Relaxed crystal structures

Co2VSe3 (P21/m), relaxed in r2SCAN+rVV10:
{"group": "P2_1/m", "cell": {"a": 6.94, "b": 3.574, "c": 9.602, "beta": 102.9}, "sites": [["Co", "2e", 0.0448, 0.25, 0.4322], ["Co", "2e", 0.6056, 0.25, 0.0777], ["V", "2e", 0.2195, 0.25, 0.7022], ["Se", "2e", 0.5645, 0.25, 0.8245], ["Se", "2e", 0.7194, 0.25, 0.4853], ["Se", "2e", 0.9487, 0.25, 0.1798]]}

Ta2VSe6 (C2/m), no spin, relaxed in r2SCAN+rVV10:
{"group": "C2/m", "cell": {"a": 16.263, "b": 3.454, "c": 7.497, "beta": 109.91}, "sites": [["Ta", "4i", 0.3477, 0, 0.6904], ["V", "2a", 0, 0, 0], ["Se", "4i", 0.1645, 0, 0.0703], ["Se", "4i", 0.1701, 0, 0.5779], ["Se", "4i", 0.5078, 0, 0.7597]]}

VSe5 (P-1), relaxed in r2SCAN+rVV10:
{"group": "P-1", "cell": {"a": 6.801, "b": 6.729, "c": 7.145, "alpha": 103.32, "beta": 97.1, "gamma": 112.05}, "sites": [["V", "2i", 0.8295, 0.0853, 0.0232], ["Se", "2i", 0.0959, 0.0798, 0.3024], ["Se", "2i", 0.2408, 0.3217, 0.1133], ["Se", "2i", 0.8335, 0.4618, 0.2121], ["Se", "2i", 0.5175, 0.9286, 0.2119], ["Se", "2i", 0.6661, 0.2958, 0.4392]]}

VSe2Br2 (P-1), relaxed in r2SCAN+rVV10:
{"group": "P-1", "cell": {"a": 7.11, "b": 6.603, "c": 7.587, "alpha": 120.28, "beta": 92.09, "gamma": 111.29}, "sites": [["V", "2i", 0.8811, 0.1074, 0.1165], ["Se", "2i", 0.1422, 0.0197, 0.2545], ["Se", "2i", 0.2681, 0.3521, 0.1968], ["Br", "2i", 0.8354, 0.4878, 0.2065], ["Br", "2i", 0.6448, 0.9847, 0.2972]]}

VSe2 (P-3m1), relaxed in r2SCAN+rVV10:
{"group": "P-3m1", "cell": {"a": 3.407, "c": 6.127}, "sites": [["V", "1a", 0, 0, 0], ["Se", "2d", "1/3", "2/3", 0.2498]]}
